Relaxed structures: P-4m2 InGaAs2(100) [zincblende (110)] on P63/mmc WSe2(0001)

4 cells of InGaAs2(100) on 10 of WSe2(0001), with [001] along [1-100]; the film is strained by −0.1% and −3.6% in the plane and +1.7% along its normal. The learned potential PET-MAD placed the film on the substrate, for up to three pairs of terminations. DFT then relaxed up to 6 Å on each side of the interface, with the rest of the substrate held and the rest of the film rigid, and the same atoms of each slab alone.

The interface (48 As, 24 Ga, 24 In, 80 Se and 40 W atoms), relaxed in r2SCAN+rVV10:
216
Lattice="0 5.7146 0 -16.4966 0 0 0 0 64" pbc="T T F"
Se -14.841 0.946 7.1
Se -11.541 0.946 7.1
Se -8.242 0.946 7.1
Se -4.942 0.946 7.1
Se -1.643 0.946 7.1
Se -16.49 3.803 7.1
Se -13.191 3.803 7.1
Se -9.892 3.803 7.1
Se -6.592 3.803 7.1
Se -3.293 3.803 7.1
W -16.493 1.898 8.764
W -13.194 1.898 8.764
W -9.894 1.898 8.764
W -6.595 1.898 8.764
W -3.296 1.898 8.764
W -14.843 4.755 8.764
W -11.544 4.755 8.764
W -8.245 4.755 8.764
W -4.945 4.755 8.764
W -1.646 4.755 8.764
Se -14.843 0.945 10.424
Se -11.544 0.945 10.424
Se -8.245 0.945 10.424
Se -4.945 0.945 10.424
Se -1.646 0.945 10.424
Se -16.493 3.803 10.424
Se -13.193 3.803 10.424
Se -9.894 3.803 10.424
Se -6.595 3.803 10.424
Se -3.296 3.803 10.424
Se -13.197 1.905 13.74
Se -9.898 1.905 13.74
Se -6.599 1.905 13.74
Se -3.299 1.905 13.74
Se 0 1.905 13.74
Se -14.847 4.762 13.74
Se -11.548 4.762 13.74
Se -8.248 4.762 13.74
Se -4.949 4.762 13.74
Se -1.65 4.762 13.74
W -14.847 0.952 15.406
W -11.548 0.952 15.406
W -8.248 0.952 15.406
W -4.949 0.952 15.406
W -1.65 0.952 15.406
W -13.197 3.81 15.406
W -9.898 3.81 15.406
W -6.599 3.81 15.406
W -3.299 3.81 15.406
W 0 3.81 15.406
Se -13.197 1.905 17.073
Se -9.898 1.905 17.073
Se -6.599 1.905 17.073
Se -3.299 1.905 17.073
Se 0 1.905 17.073
Se -14.847 4.762 17.073
Se -11.548 4.762 17.073
Se -8.248 4.762 17.073
Se -4.949 4.762 17.073
Se -1.65 4.762 17.073
Se -14.847 0.952 20.282
Se -11.548 0.952 20.282
Se -8.248 0.952 20.282
Se -4.949 0.952 20.282
Se -1.65 0.952 20.282
Se -13.197 3.81 20.282
Se -9.898 3.81 20.282
Se -6.599 3.81 20.282
Se -3.299 3.81 20.282
Se 0 3.81 20.282
W -13.197 1.905 21.948
W -9.898 1.905 21.948
W -6.599 1.905 21.948
W -3.299 1.905 21.948
W 0 1.905 21.948
W -14.847 4.762 21.948
W -11.548 4.762 21.948
W -8.248 4.762 21.948
W -4.949 4.762 21.948
W -1.65 4.762 21.948
Se -14.847 0.952 23.614
Se -11.548 0.952 23.614
Se -8.248 0.952 23.614
Se -4.949 0.952 23.614
Se -1.65 0.952 23.614
Se -13.197 3.81 23.614
Se -9.898 3.81 23.614
Se -6.599 3.81 23.614
Se -3.299 3.81 23.614
Se 0 3.81 23.614
Se -16.489 0.005 26.824
Se -13.192 0.005 26.823
Se -9.894 0 26.815
Se -3.289 0.001 26.817
Se -8.242 2.844 26.814
Se -4.939 2.846 26.816
Se -14.841 2.863 26.826
Se -11.543 2.855 26.822
Se -1.641 2.858 26.824
Se -6.591 5.711 26.81
W -16.49 1.907 28.487
W -13.193 1.907 28.486
W -9.894 1.901 28.484
W -6.592 1.898 28.482
W -3.291 1.902 28.485
W -14.842 4.772 28.484
W -11.542 4.762 28.476
W -8.243 4.752 28.462
W -4.943 4.754 28.466
W -1.643 4.766 28.48
Se -14.841 2.869 30.142
Se -11.545 2.863 30.146
Se -8.243 2.856 30.147
Se -4.94 2.857 30.146
Se -1.641 2.865 30.146
Se -13.184 5.714 30.15
Se -9.881 5.702 30.132
Se -6.596 5.696 30.122
Se -3.307 5.705 30.14
Se 0.001 0.003 30.155
As -14.711 1.279 33.277
As -10.597 1.274 33.299
As -6.451 1.27 33.311
As -2.32 1.276 33.288
In -12.649 2.705 33.833
In -8.522 2.695 33.809
In -4.39 2.702 33.818
In -0.269 2.705 33.838
Ga -10.572 0.248 35.533
Ga -6.454 0.246 35.54
Ga -14.698 0.253 35.519
Ga -2.333 0.25 35.527
As -12.641 4.618 35.547
As -8.513 4.611 35.536
As -4.39 4.614 35.541
As -0.266 4.622 35.551
As -14.7 1.494 37.663
As -10.579 1.497 37.669
As -6.455 1.5 37.673
As -2.329 1.498 37.667
In -12.641 3.071 37.666
In -8.516 3.075 37.66
In -4.391 3.073 37.663
In -0.267 3.071 37.668
Ga -14.702 0.204 39.763
Ga -10.578 0.204 39.763
Ga -6.454 0.204 39.763
Ga -2.33 0.204 39.763
As -12.64 4.594 39.762
As -8.516 4.594 39.762
As -4.392 4.594 39.762
As -0.267 4.594 39.762
As -14.701 1.501 41.862
As -10.577 1.501 41.862
As -6.453 1.501 41.862
As -2.329 1.501 41.862
In -12.64 3.066 41.862
In -8.515 3.066 41.862
In -4.391 3.066 41.862
In -0.267 3.066 41.862
Ga -14.702 0.204 43.962
Ga -10.578 0.204 43.962
Ga -6.454 0.204 43.962
Ga -2.33 0.204 43.962
As -12.64 4.594 43.962
As -8.516 4.594 43.962
As -4.392 4.594 43.962
As -0.267 4.594 43.962
As -14.701 1.501 46.062
As -10.577 1.501 46.062
As -6.453 1.501 46.062
As -2.329 1.501 46.062
In -12.64 3.066 46.061
In -8.515 3.066 46.061
In -4.391 3.066 46.061
In -0.267 3.066 46.061
Ga -14.702 0.204 48.162
Ga -10.578 0.204 48.162
Ga -6.454 0.204 48.162
Ga -2.33 0.204 48.162
As -12.64 4.594 48.161
As -8.516 4.594 48.161
As -4.392 4.594 48.161
As -0.267 4.594 48.161
As -14.701 1.501 50.261
As -10.577 1.501 50.261
As -6.453 1.501 50.261
As -2.329 1.501 50.261
In -12.64 3.066 50.261
In -8.515 3.066 50.261
In -4.391 3.066 50.261
In -0.267 3.066 50.261
Ga -14.702 0.182 52.326
Ga -10.578 0.182 52.326
Ga -6.453 0.182 52.326
Ga -2.329 0.182 52.326
As -12.639 4.553 52.4
As -8.515 4.553 52.4
As -4.391 4.553 52.4
As -0.267 4.553 52.4
As -14.704 1.514 54.396
As -10.58 1.514 54.396
As -6.455 1.514 54.396
As -2.331 1.514 54.396
In -12.64 3.096 54.609
In -8.516 3.096 54.609
In -4.392 3.096 54.609
In -0.268 3.096 54.609
Ga -14.706 5.521 56.117
Ga -10.581 5.521 56.117
Ga -6.457 5.521 56.117
Ga -2.333 5.521 56.117
As -12.644 4.44 56.9
As -8.52 4.44 56.9
As -4.395 4.44 56.9
As -0.271 4.44 56.9

The strained slab of P-4m2 InGaAs2(100) [zincblende (110)] alone (48 As, 24 Ga and 24 In atoms), relaxed in r2SCAN+rVV10:
96
Lattice="0 5.7146 0 -16.4966 0 0 0 0 38.4" pbc="T T F"
As -14.705 1.25 7.379
As -10.581 1.25 7.379
As -6.457 1.25 7.379
As -2.333 1.25 7.379
In -12.643 2.653 7.997
In -8.519 2.653 7.997
In -4.395 2.652 7.997
In -0.271 2.653 7.997
Ga -14.703 0.231 9.624
Ga -10.579 0.231 9.624
Ga -6.455 0.231 9.624
Ga -2.33 0.231 9.624
As -12.641 4.597 9.684
As -8.517 4.597 9.684
As -4.392 4.597 9.684
As -0.268 4.597 9.684
As -14.702 1.479 11.776
As -10.578 1.479 11.776
As -6.454 1.479 11.776
As -2.33 1.479 11.776
In -12.64 3.054 11.798
In -8.516 3.054 11.798
In -4.392 3.054 11.798
In -0.268 3.054 11.798
Ga -14.702 0.204 13.885
Ga -10.578 0.204 13.885
Ga -6.454 0.204 13.885
Ga -2.33 0.204 13.885
As -12.64 4.594 13.884
As -8.516 4.594 13.884
As -4.392 4.594 13.884
As -0.267 4.594 13.884
As -14.701 1.501 15.985
As -10.577 1.501 15.985
As -6.453 1.501 15.985
As -2.329 1.501 15.985
In -12.64 3.066 15.984
In -8.515 3.066 15.984
In -4.391 3.066 15.984
In -0.267 3.066 15.984
Ga -14.702 0.204 18.085
Ga -10.578 0.204 18.085
Ga -6.454 0.204 18.085
Ga -2.33 0.204 18.085
As -12.64 4.594 18.084
As -8.516 4.594 18.084
As -4.392 4.594 18.084
As -0.267 4.594 18.084
As -14.701 1.501 20.184
As -10.577 1.501 20.184
As -6.453 1.501 20.184
As -2.329 1.501 20.184
In -12.64 3.066 20.184
In -8.515 3.066 20.184
In -4.391 3.066 20.184
In -0.267 3.066 20.184
Ga -14.702 0.204 22.284
Ga -10.578 0.204 22.284
Ga -6.454 0.204 22.284
Ga -2.33 0.204 22.284
As -12.64 4.594 22.284
As -8.516 4.594 22.284
As -4.392 4.594 22.284
As -0.267 4.594 22.284
As -14.701 1.501 24.384
As -10.577 1.501 24.384
As -6.453 1.501 24.384
As -2.329 1.501 24.384
In -12.64 3.066 24.384
In -8.515 3.066 24.384
In -4.391 3.066 24.384
In -0.267 3.066 24.384
Ga -14.702 0.182 26.448
Ga -10.578 0.182 26.448
Ga -6.453 0.182 26.448
Ga -2.329 0.182 26.448
As -12.639 4.553 26.522
As -8.515 4.553 26.522
As -4.391 4.553 26.522
As -0.267 4.553 26.522
As -14.704 1.514 28.519
As -10.58 1.514 28.519
As -6.455 1.514 28.519
As -2.331 1.514 28.519
In -12.64 3.096 28.732
In -8.516 3.096 28.732
In -4.392 3.096 28.732
In -0.268 3.096 28.732
Ga -14.706 5.521 30.24
Ga -10.581 5.521 30.24
Ga -6.457 5.521 30.24
Ga -2.333 5.521 30.24
As -12.644 4.44 31.022
As -8.52 4.44 31.022
As -4.395 4.44 31.022
As -0.271 4.44 31.022

The interface (48 As, 24 Ga, 24 In, 80 Se and 40 W atoms), relaxed in r2SCAN+rVV10:
216
Lattice="0 5.7146 0 -16.4966 0 0 0 0 64" pbc="T T F"
Se -14.841 0.946 7.071
Se -11.541 0.946 7.071
Se -8.242 0.946 7.071
Se -4.942 0.946 7.071
Se -1.643 0.946 7.071
Se -16.49 3.803 7.071
Se -13.191 3.803 7.071
Se -9.892 3.803 7.071
Se -6.592 3.803 7.071
Se -3.293 3.803 7.071
W -16.493 1.898 8.735
W -13.194 1.898 8.735
W -9.894 1.898 8.735
W -6.595 1.898 8.735
W -3.296 1.898 8.735
W -14.843 4.755 8.735
W -11.544 4.755 8.735
W -8.245 4.755 8.735
W -4.945 4.755 8.735
W -1.646 4.755 8.735
Se -14.843 0.945 10.395
Se -11.544 0.945 10.395
Se -8.245 0.945 10.395
Se -4.945 0.945 10.395
Se -1.646 0.945 10.395
Se -16.493 3.803 10.395
Se -13.193 3.803 10.395
Se -9.894 3.803 10.395
Se -6.595 3.803 10.395
Se -3.296 3.803 10.395
Se -13.197 1.905 13.711
Se -9.898 1.905 13.711
Se -6.599 1.905 13.711
Se -3.299 1.905 13.711
Se 0 1.905 13.711
Se -14.847 4.762 13.711
Se -11.548 4.762 13.711
Se -8.248 4.762 13.711
Se -4.949 4.762 13.711
Se -1.65 4.762 13.711
W -14.847 0.952 15.377
W -11.548 0.952 15.377
W -8.248 0.952 15.377
W -4.949 0.952 15.377
W -1.65 0.952 15.377
W -13.197 3.81 15.377
W -9.898 3.81 15.377
W -6.599 3.81 15.377
W -3.299 3.81 15.377
W 0 3.81 15.377
Se -13.197 1.905 17.044
Se -9.898 1.905 17.044
Se -6.599 1.905 17.044
Se -3.299 1.905 17.044
Se 0 1.905 17.044
Se -14.847 4.762 17.044
Se -11.548 4.762 17.044
Se -8.248 4.762 17.044
Se -4.949 4.762 17.044
Se -1.65 4.762 17.044
Se -14.847 0.952 20.253
Se -11.548 0.952 20.253
Se -8.248 0.952 20.253
Se -4.949 0.952 20.253
Se -1.65 0.952 20.253
Se -13.197 3.81 20.253
Se -9.898 3.81 20.253
Se -6.599 3.81 20.253
Se -3.299 3.81 20.253
Se 0 3.81 20.253
W -13.197 1.905 21.919
W -9.898 1.905 21.919
W -6.599 1.905 21.919
W -3.299 1.905 21.919
W 0 1.905 21.919
W -14.847 4.762 21.919
W -11.548 4.762 21.919
W -8.248 4.762 21.919
W -4.949 4.762 21.919
W -1.65 4.762 21.919
Se -14.847 0.952 23.585
Se -11.548 0.952 23.585
Se -8.248 0.952 23.585
Se -4.949 0.952 23.585
Se -1.65 0.952 23.585
Se -13.197 3.81 23.585
Se -9.898 3.81 23.585
Se -6.599 3.81 23.585
Se -3.299 3.81 23.585
Se 0 3.81 23.585
Se -11.54 2.846 26.805
Se -8.236 2.845 26.802
Se -14.84 2.855 26.818
Se -4.935 2.853 26.814
Se -1.639 2.859 26.823
Se -16.488 5.713 26.828
Se -13.191 5.7 26.819
Se -9.888 5.689 26.811
Se -6.585 5.696 26.816
Se -3.286 5.71 26.826
W -16.486 1.909 28.485
W -13.186 1.897 28.472
W -9.887 1.885 28.458
W -6.589 1.892 28.466
W -3.289 1.907 28.483
W -11.538 4.744 28.481
W -8.237 4.742 28.479
W -14.838 4.754 28.489
W -4.937 4.751 28.486
W -1.639 4.758 28.492
Se -16.486 0.008 30.147
Se -3.29 0.006 30.147
Se -11.527 2.831 30.13
Se -8.244 2.828 30.125
Se -4.952 2.842 30.145
Se -13.186 5.711 30.145
Se -9.887 5.702 30.143
Se -6.589 5.707 30.144
Se -14.825 2.846 30.151
Se -1.641 2.853 30.16
As -16.198 4.207 33.314
As -12.078 4.222 33.327
As -7.941 4.225 33.329
As -3.815 4.21 33.317
Ga -14.141 5.296 34.096
Ga -10.01 5.296 34.095
Ga -5.876 5.296 34.096
Ga -1.758 5.293 34.094
In -16.194 2.864 35.602
In -12.069 2.863 35.6
In -7.945 2.862 35.6
In -3.82 2.863 35.601
As -14.133 1.289 35.814
As -10.008 1.29 35.813
As -5.88 1.289 35.814
As -1.758 1.286 35.812
As -16.193 4.325 37.8
As -12.069 4.324 37.799
As -7.944 4.324 37.799
As -3.819 4.324 37.799
Ga -14.13 5.663 37.883
Ga -10.006 5.663 37.882
Ga -5.882 5.663 37.883
Ga -1.758 5.663 37.883
As -14.13 1.267 39.944
As -10.006 1.267 39.944
As -5.882 1.267 39.944
As -1.758 1.267 39.944
In -16.193 2.831 39.944
In -12.069 2.831 39.944
In -7.944 2.831 39.944
In -3.82 2.831 39.944
As -16.193 4.359 42.043
As -12.069 4.359 42.043
As -7.945 4.359 42.043
As -3.821 4.359 42.043
Ga -14.131 5.684 42.044
Ga -10.007 5.684 42.044
Ga -5.883 5.684 42.044
Ga -1.759 5.684 42.044
As -14.13 1.267 44.143
As -10.006 1.267 44.143
As -5.882 1.267 44.143
As -1.758 1.267 44.143
In -16.193 2.831 44.143
In -12.069 2.831 44.143
In -7.944 2.831 44.143
In -3.82 2.831 44.143
As -16.193 4.359 46.243
As -12.069 4.359 46.243
As -7.945 4.359 46.243
As -3.821 4.359 46.243
Ga -14.131 5.684 46.243
Ga -10.007 5.684 46.243
Ga -5.883 5.684 46.243
Ga -1.759 5.684 46.243
As -14.13 1.267 48.343
As -10.006 1.267 48.343
As -5.882 1.267 48.343
As -1.758 1.267 48.343
In -16.193 2.831 48.343
In -12.069 2.831 48.343
In -7.944 2.831 48.343
In -3.82 2.831 48.343
As -16.193 4.359 50.442
As -12.069 4.359 50.442
As -7.945 4.359 50.442
As -3.821 4.359 50.442
Ga -14.131 5.684 50.443
Ga -10.007 5.684 50.443
Ga -5.883 5.684 50.443
Ga -1.759 5.684 50.443
As -14.131 1.25 52.549
As -10.007 1.25 52.549
As -5.883 1.25 52.549
As -1.758 1.25 52.549
In -16.193 2.824 52.525
In -12.068 2.824 52.525
In -7.944 2.824 52.525
In -3.82 2.824 52.525
As -16.194 4.361 54.642
As -12.07 4.361 54.642
As -7.946 4.361 54.642
As -3.822 4.361 54.642
Ga -14.131 5.702 54.699
Ga -10.007 5.702 54.699
Ga -5.883 5.702 54.699
Ga -1.759 5.702 54.699
In -16.199 2.41 56.32
In -12.075 2.41 56.32
In -7.951 2.41 56.32
In -3.827 2.41 56.32
As -14.137 1.01 56.95
As -10.013 1.01 56.95
As -5.889 1.01 56.95
As -1.765 1.01 56.95

The strained slab of P-4m2 InGaAs2(100) [zincblende (110)] alone (48 As, 24 Ga and 24 In atoms), relaxed in r2SCAN+rVV10:
96
Lattice="0 5.7146 0 -16.4966 0 0 0 0 38.4" pbc="T T F"
As -16.189 4.199 7.379
As -12.066 4.197 7.378
As -7.942 4.199 7.38
As -3.817 4.199 7.379
Ga -14.127 5.269 8.175
Ga -10.005 5.269 8.175
Ga -5.88 5.269 8.175
Ga -1.755 5.269 8.175
In -16.189 2.849 9.665
In -12.065 2.849 9.665
In -7.941 2.849 9.665
In -3.816 2.849 9.665
As -14.127 1.273 9.888
As -10.003 1.273 9.888
As -5.879 1.273 9.888
As -1.754 1.273 9.888
As -16.188 4.311 11.868
As -12.064 4.31 11.868
As -7.94 4.311 11.868
As -3.816 4.31 11.868
Ga -14.126 5.651 11.958
Ga -10.003 5.651 11.958
Ga -5.878 5.651 11.958
Ga -1.754 5.651 11.958
As -14.126 1.256 14.017
As -10.002 1.256 14.017
As -5.878 1.256 14.017
As -1.754 1.256 14.017
In -16.189 2.82 14.017
In -12.065 2.82 14.017
In -7.94 2.82 14.017
In -3.816 2.82 14.017
As -16.189 4.348 16.116
As -12.065 4.348 16.116
As -7.941 4.348 16.116
As -3.817 4.348 16.116
Ga -14.127 5.673 16.117
Ga -10.003 5.673 16.117
Ga -5.879 5.673 16.117
Ga -1.755 5.673 16.117
As -14.126 1.256 18.217
As -10.002 1.256 18.217
As -5.878 1.256 18.217
As -1.754 1.256 18.217
In -16.189 2.82 18.216
In -12.065 2.82 18.216
In -7.94 2.82 18.216
In -3.816 2.82 18.216
As -16.189 4.348 20.316
As -12.065 4.348 20.316
As -7.941 4.348 20.316
As -3.817 4.348 20.316
Ga -14.127 5.673 20.317
Ga -10.003 5.673 20.317
Ga -5.879 5.673 20.317
Ga -1.755 5.673 20.317
As -14.126 1.256 22.416
As -10.002 1.256 22.416
As -5.878 1.256 22.416
As -1.754 1.256 22.416
In -16.189 2.82 22.416
In -12.065 2.82 22.416
In -7.94 2.82 22.416
In -3.816 2.82 22.416
As -16.189 4.348 24.516
As -12.065 4.348 24.516
As -7.941 4.348 24.516
As -3.817 4.348 24.516
Ga -14.127 5.673 24.516
Ga -10.003 5.673 24.516
Ga -5.879 5.673 24.516
Ga -1.755 5.673 24.516
As -14.127 1.238 26.623
As -10.003 1.238 26.623
As -5.878 1.238 26.623
As -1.754 1.238 26.623
In -16.189 2.813 26.598
In -12.064 2.813 26.598
In -7.94 2.813 26.598
In -3.816 2.813 26.598
As -16.19 4.349 28.715
As -12.066 4.349 28.715
As -7.942 4.349 28.715
As -3.817 4.349 28.715
Ga -14.127 5.691 28.772
Ga -10.003 5.691 28.772
Ga -5.879 5.691 28.772
Ga -1.755 5.691 28.772
In -16.195 2.399 30.394
In -12.071 2.399 30.394
In -7.947 2.399 30.394
In -3.823 2.399 30.394
As -14.133 0.999 31.023
As -10.009 0.999 31.023
As -5.885 0.999 31.023
As -1.761 0.999 31.023
